Relaxed structures from a DFT study of a regular O atom near the interface of amorphous Al2O3 on bixbyite In2O3(001)

They can include metastable forms and reference structures, such as a clean host or a free molecule. Learned potentials proposed many of the starting structures, and made any amorphous part.

A reaction's end (Al44HIn48O138, charge +1), relaxed in HSE06:
231
Lattice="10.1571 0 0 0 10.1571 0 0 0 26.5713" pbc="T T T"
O 6.451 4 0.167
O 1.951 4.5 0.267
O 3.872 9.491 0.363
In 2.679 7.787 0.952
In 7.871 2.694 1.117
In 0.085 4.957 1.084
In 7.611 7.764 1.145
In 0.21 9.846 1.075
In 5.292 0.581 1.247
In 2.71 2.794 1.243
In 5.354 5.439 1.267
O 9.309 1.249 2.104
O 1.191 6.438 2.141
O 6.313 9.102 2.132
O 4.19 4.053 2.24
O 4.004 6.801 2.329
O 1.71 9.177 2.414
O 8.736 4.14 2.482
O 6.791 6.355 2.526
O 9.07 8.675 2.474
O 3.661 1.35 2.553
O 6.494 1.74 2.628
O 1.369 3.637 2.685
In 7.819 0.135 3.322
In 2.646 5.254 3.309
In 0.474 7.769 3.641
In 9.969 2.686 3.679
In 5.512 7.778 3.66
In 4.909 2.69 3.759
In 2.655 0.168 3.986
In 7.785 5.238 4.054
O 1.338 1.711 4.834
O 6.43 3.696 4.828
O 9.098 6.823 4.801
O 3.999 8.743 4.754
O 8.732 1.288 4.87
O 3.649 4.151 4.91
O 1.721 6.369 4.875
O 6.779 9.21 4.855
O 6.311 6.455 5.231
O 1.241 9.124 5.202
O 4.091 1.352 5.281
O 9.191 4.047 5.259
In 0.139 0.508 6.209
In 2.673 2.721 6.214
In 7.761 2.714 6.22
In 5.206 4.918 6.226
In 0.145 5.605 6.206
In 2.661 7.793 6.196
In 7.742 7.799 6.198
In 5.218 9.984 6.199
O 6.322 1.381 7.204
O 1.253 4.069 7.194
O 4.084 6.457 7.19
O 9.166 9.143 7.172
O 8.72 6.385 7.548
O 3.627 9.219 7.535
O 1.693 1.305 7.578
O 9.09 1.745 7.638
O 6.779 4.142 7.558
O 1.325 6.837 7.635
O 6.397 8.777 7.622
O 4.006 3.687 7.672
In 7.731 0.196 8.393
In 2.666 5.268 8.407
In 0.466 2.732 8.731
In 4.845 7.809 8.726
In 9.939 7.81 8.733
In 5.554 2.735 8.763
In 2.655 0.177 9.079
In 7.752 5.275 9.074
O 6.39 6.847 9.825
O 3.998 1.749 9.917
O 9.092 3.692 9.87
O 1.308 8.784 9.882
O 8.708 9.256 9.915
O 6.765 1.315 9.988
O 1.676 4.163 9.955
O 3.616 6.397 9.956
O 1.222 1.392 10.332
O 6.346 4.096 10.3
O 9.176 6.471 10.315
O 4.069 9.167 10.301
In 7.703 7.847 11.219
In 5.167 0.553 11.291
In 2.637 2.723 11.273
In 7.753 2.759 11.281
In 0.124 4.916 11.271
In 5.226 5.622 11.266
In 2.671 7.834 11.274
In 0.103 10.034 11.274
O 4.084 4.039 12.151
O 6.281 9.223 12.224
O 1.222 6.445 12.349
O 9.149 1.411 12.389
O 8.731 4.165 12.63
O 6.803 6.452 12.571
O 9.079 8.803 12.598
O 1.664 9.203 12.639
O 1.351 3.67 12.726
O 4.026 6.882 12.672
O 3.557 1.237 12.777
O 6.431 1.987 12.786
In 7.689 0.138 13.41
In 2.726 5.288 13.379
In 4.676 2.622 13.836
In 0.396 7.805 13.75
In 10.013 2.764 13.903
In 5.521 7.747 13.908
In 7.987 5.475 14.082
H 6.877 3.16 14.196
In 2.53 0.019 14.291
O 3.852 4.231 14.797
O 8.95 7.101 14.866
O 6.956 8.972 14.882
O 4.156 9.013 14.98
O 1.031 1.409 15.067
O 6.93 3.425 15.143
O 6.176 6.013 15.143
O 8.67 1.019 15.235
O 5.721 1.26 15.242
O 9.417 4.276 15.245
O 2.207 6.262 15.259
O 1.104 8.897 15.43
Al 7.238 1.76 15.896
Al 8.002 8.126 15.968
Al 4.742 0.088 16.103
Al 10.155 0.143 16.107
O 3.301 1.116 16.21
Al 6.085 4.692 16.24
Al 3.08 4.9 16.283
O 1.621 3.842 16.385
Al 1.908 2.071 16.726
Al 0.084 4.76 16.704
Al 1.7 7.253 16.682
O 9.145 9.053 16.962
O 4.688 4.039 17.09
O 0.133 6.48 17.184
O 7.044 7.549 17.316
O 7.49 4.823 17.372
O 0.645 1.052 17.535
O 7.316 2.003 17.608
O 2.877 6.074 17.643
O 5.594 9.874 17.575
O 1.487 8.469 18.016
O 9.787 3.902 18.282
O 2.473 2.764 18.44
Al 8.028 3.434 18.427
Al 7.609 6.287 18.38
Al 9.892 8.114 18.377
Al 4.196 3.18 18.558
Al 5.865 8.252 18.578
Al 6.498 0.772 18.77
O 4.152 7.974 18.966
Al 0.768 0.686 19.283
Al 1.118 3.57 19.346
O 5.005 1.777 19.373
Al 3.361 6.19 19.409
O 6.225 6.554 19.372
O 8.91 6.929 19.431
Al 2.615 8.695 19.359
O 4.311 4.543 19.647
O 6.838 9.358 19.593
O 9.763 9.511 19.617
O 6.957 3.877 19.719
O 2.466 0.249 19.759
O 7.709 1.403 20.069
O 0.303 2.184 20.154
O 1.903 4.871 20.226
O 2.121 7.309 20.302
Al 5.962 5.296 20.592
Al 8.257 9.81 20.671
Al 3.937 1.003 20.787
Al 6.512 2.554 20.939
O 4.303 6.252 21.198
Al 8.584 6.768 21.252
Al 3.711 4.227 21.413
O 3.108 2.472 21.501
Al 9.287 2.253 21.579
Al 1.685 6.15 21.646
O 5.539 1.223 21.741
O 7.325 5.663 21.721
O 5.468 3.936 21.782
O 7.916 8.355 21.797
O 3.748 9.491 21.774
O 9.206 0.522 22.017
O 10.072 6.104 21.991
O 7.781 2.937 22.118
Al 4.005 7.708 22.193
O 0.168 3.386 22.495
O 2.508 4.668 22.666
Al 1.845 2.858 22.818
O 2.421 7.343 22.864
O 1.516 0.975 22.951
Al 6.96 4.234 23.096
Al 2.955 10.149 23.211
Al 6.957 8.302 23.343
Al 0.032 0.08 23.414
Al 9.984 4.952 23.402
Al 5.742 1.192 23.488
O 5.241 7.733 23.478
O 0.134 8.575 23.962
O 6.918 10.029 23.978
O 4.124 0.921 24.131
O 6.173 2.737 24.171
O 8.454 4.691 24.164
O 6.146 5.394 24.174
O 7.968 7.402 24.442
Al 1.776 7.703 24.545
O 1.659 3.164 24.594
O 0.884 5.875 24.553
O 2.513 9.352 24.664
O 9.507 1.063 24.783
Al 4.845 6.351 24.898
Al 2.337 4.873 25.165
Al 7.513 5.829 25.248
O 4.117 4.59 25.291
Al 7.941 0.36 25.377
Al 9.469 7.794 25.406
O 3.153 6.815 25.462
Al 0.479 2.266 25.581
Al 5.272 3.274 25.584
Al 3.233 0.482 25.758
O 6.039 6.724 26.293
O 0.895 8.085 26.334
O 8.63 9.163 26.319
O 4.22 2.014 26.439
O 1.596 1.183 26.535
O 6.955 1.17 26.524
O 8.803 6.357 26.544
O 9.589 3.229 26.566

A reaction's end (Al44HIn48O138, charge +1), relaxed in HSE06:
231
Lattice="10.1571 0 0 0 10.1571 0 0 0 26.5713" pbc="T T T"
O 6.447 4.001 0.169
O 1.949 4.503 0.265
O 3.871 9.496 0.358
In 2.68 7.789 0.946
In 7.87 2.697 1.116
In 0.082 4.961 1.078
In 7.609 7.766 1.143
In 0.21 9.848 1.071
In 5.292 0.582 1.243
In 2.709 2.795 1.239
In 5.354 5.442 1.264
O 9.31 1.249 2.106
O 1.191 6.437 2.138
O 6.312 9.102 2.134
O 4.192 4.053 2.239
O 4.004 6.802 2.327
O 1.711 9.176 2.413
O 8.739 4.139 2.483
O 6.793 6.353 2.526
O 9.07 8.675 2.474
O 3.663 1.349 2.553
O 6.497 1.738 2.628
O 1.373 3.635 2.686
In 7.821 0.133 3.32
In 2.649 5.252 3.303
In 0.476 7.765 3.636
In 9.974 2.681 3.676
In 5.516 7.773 3.658
In 4.915 2.687 3.754
In 2.661 0.16 3.983
In 7.79 5.23 4.053
O 1.343 1.701 4.832
O 6.44 3.682 4.831
O 9.105 6.813 4.799
O 4.005 8.735 4.755
O 8.737 1.28 4.875
O 3.656 4.145 4.906
O 1.726 6.361 4.872
O 6.785 9.205 4.858
O 6.317 6.447 5.231
O 1.247 9.114 5.202
O 4.104 1.343 5.281
O 9.199 4.037 5.262
In 0.143 0.496 6.205
In 2.685 2.711 6.203
In 7.774 2.702 6.228
In 5.215 4.904 6.221
In 0.156 5.593 6.203
In 2.666 7.781 6.193
In 7.751 7.79 6.19
In 5.225 9.973 6.202
O 6.335 1.364 7.222
O 1.271 4.056 7.191
O 4.091 6.439 7.186
O 9.174 9.13 7.174
O 8.728 6.377 7.542
O 3.638 9.2 7.533
O 1.707 1.286 7.569
O 6.788 4.131 7.556
O 1.334 6.821 7.637
O 6.405 8.758 7.623
O 9.102 1.727 7.655
O 4.017 3.669 7.67
In 7.743 0.168 8.4
In 2.679 5.25 8.41
In 0.513 2.71 8.726
In 4.858 7.776 8.719
In 9.944 7.791 8.734
In 5.56 2.724 8.764
In 2.654 0.153 9.068
In 7.757 5.277 9.063
O 9.142 3.702 9.818
O 6.404 6.838 9.841
O 4.009 1.722 9.911
O 1.319 8.758 9.877
O 8.718 9.232 9.927
O 6.758 1.285 10.015
O 1.712 4.136 9.966
O 3.638 6.367 9.958
O 1.258 1.371 10.344
O 6.383 4.071 10.292
O 9.185 6.45 10.316
O 4.064 9.122 10.282
In 7.861 2.72 11.166
In 5.131 0.478 11.256
In 2.685 2.708 11.304
In 0.144 4.9 11.274
In 5.25 5.6 11.28
In 2.673 7.801 11.274
In 7.725 7.815 11.252
In 0.135 9.996 11.282
O 4.129 4.03 12.187
O 6.324 9.269 12.234
O 1.236 6.43 12.333
O 9.165 1.367 12.359
O 8.746 4.121 12.611
O 6.795 6.423 12.594
O 9.123 8.753 12.613
O 1.695 9.187 12.643
O 1.363 3.65 12.724
O 4.034 6.884 12.674
O 3.694 1.268 12.799
O 6.578 2.111 12.809
H 7.023 2.707 13.435
In 2.728 5.29 13.372
In 7.771 0.072 13.456
In 0.415 7.736 13.797
In 10.014 2.746 13.902
In 5.512 7.733 13.947
In 4.753 2.695 13.965
In 7.883 5.342 14.128
In 2.556 0.03 14.276
O 3.77 4.263 14.817
O 8.926 6.999 14.848
O 6.989 8.932 14.876
O 1.054 1.404 15.049
O 4.164 9.034 14.987
O 6.723 3.54 15.087
O 8.669 1.114 15.197
O 5.796 1.222 15.179
O 6.123 6.109 15.224
O 2.13 6.297 15.241
O 9.339 4.179 15.293
O 1.101 8.911 15.424
Al 7.239 1.967 15.813
Al 8.013 8.06 15.959
Al 4.776 0.121 16.083
Al 10.15 0.165 16.093
O 3.351 1.195 16.169
Al 6.056 4.728 16.265
Al 3.032 4.93 16.297
O 1.578 3.864 16.395
Al 1.918 2.094 16.712
Al 0.027 4.762 16.712
Al 1.657 7.276 16.685
O 9.142 9.06 16.918
O 4.636 4.089 17.104
O 0.089 6.492 17.182
O 7.48 4.865 17.395
O 7.064 7.586 17.353
O 0.656 1.066 17.516
O 7.292 2.05 17.563
O 2.832 6.109 17.641
O 5.567 9.893 17.578
O 1.458 8.487 18.022
O 9.762 3.918 18.301
O 2.46 2.78 18.437
Al 8 3.454 18.43
Al 7.601 6.313 18.41
Al 9.859 8.145 18.372
Al 4.179 3.207 18.561
Al 5.854 8.282 18.583
Al 6.495 0.808 18.731
O 4.138 7.983 18.963
Al 0.765 0.707 19.268
Al 1.103 3.589 19.341
O 5.001 1.807 19.369
Al 3.341 6.21 19.407
O 6.216 6.592 19.397
Al 2.602 8.709 19.352
O 8.907 6.958 19.45
O 6.819 9.403 19.592
O 9.739 9.547 19.598
O 6.93 3.91 19.721
O 4.291 4.568 19.653
O 2.462 0.263 19.751
O 7.71 1.449 20.035
O 0.305 2.196 20.153
O 1.885 4.89 20.225
O 2.111 7.329 20.306
Al 5.946 5.323 20.602
Al 8.239 9.839 20.659
Al 3.934 1.019 20.779
Al 6.497 2.576 20.926
O 4.29 6.267 21.209
Al 8.575 6.79 21.262
Al 3.701 4.245 21.417
O 3.103 2.486 21.501
Al 9.276 2.273 21.564
Al 1.673 6.167 21.645
O 5.538 1.237 21.733
O 7.316 5.683 21.732
O 5.456 3.954 21.788
O 7.903 8.38 21.795
O 3.741 9.507 21.773
O 9.187 0.543 22.008
O 10.063 6.122 21.999
O 7.769 2.954 22.107
Al 3.994 7.725 22.196
O 0.157 3.399 22.491
O 2.494 4.681 22.668
Al 1.832 2.869 22.811
O 1.503 0.986 22.946
O 2.411 7.356 22.866
Al 6.953 4.247 23.091
Al 2.945 0.009 23.207
Al 6.948 8.315 23.34
Al 0.016 0.093 23.403
Al 9.977 4.963 23.401
Al 5.736 1.205 23.481
O 5.232 7.744 23.482
O 0.127 8.591 23.96
O 6.908 10.041 23.978
O 4.117 0.936 24.125
O 6.17 2.746 24.17
O 8.448 4.699 24.164
O 6.139 5.402 24.177
O 7.962 7.414 24.438
Al 1.771 7.716 24.544
O 1.65 3.171 24.59
O 0.876 5.885 24.558
O 2.51 9.364 24.66
O 9.498 1.071 24.78
Al 4.84 6.363 24.897
Al 2.33 4.878 25.16
Al 7.509 5.84 25.243
O 4.11 4.599 25.292
Al 7.934 0.366 25.375
Al 9.464 7.803 25.401
O 3.148 6.826 25.464
Al 0.474 2.271 25.576
Al 5.268 3.283 25.58
Al 3.232 0.49 25.754
O 6.036 6.732 26.294
O 0.89 8.095 26.332
O 8.625 9.17 26.319
O 4.218 2.019 26.437
O 1.593 1.189 26.533
O 6.953 1.173 26.527
O 8.8 6.364 26.54
O 9.586 3.232 26.566
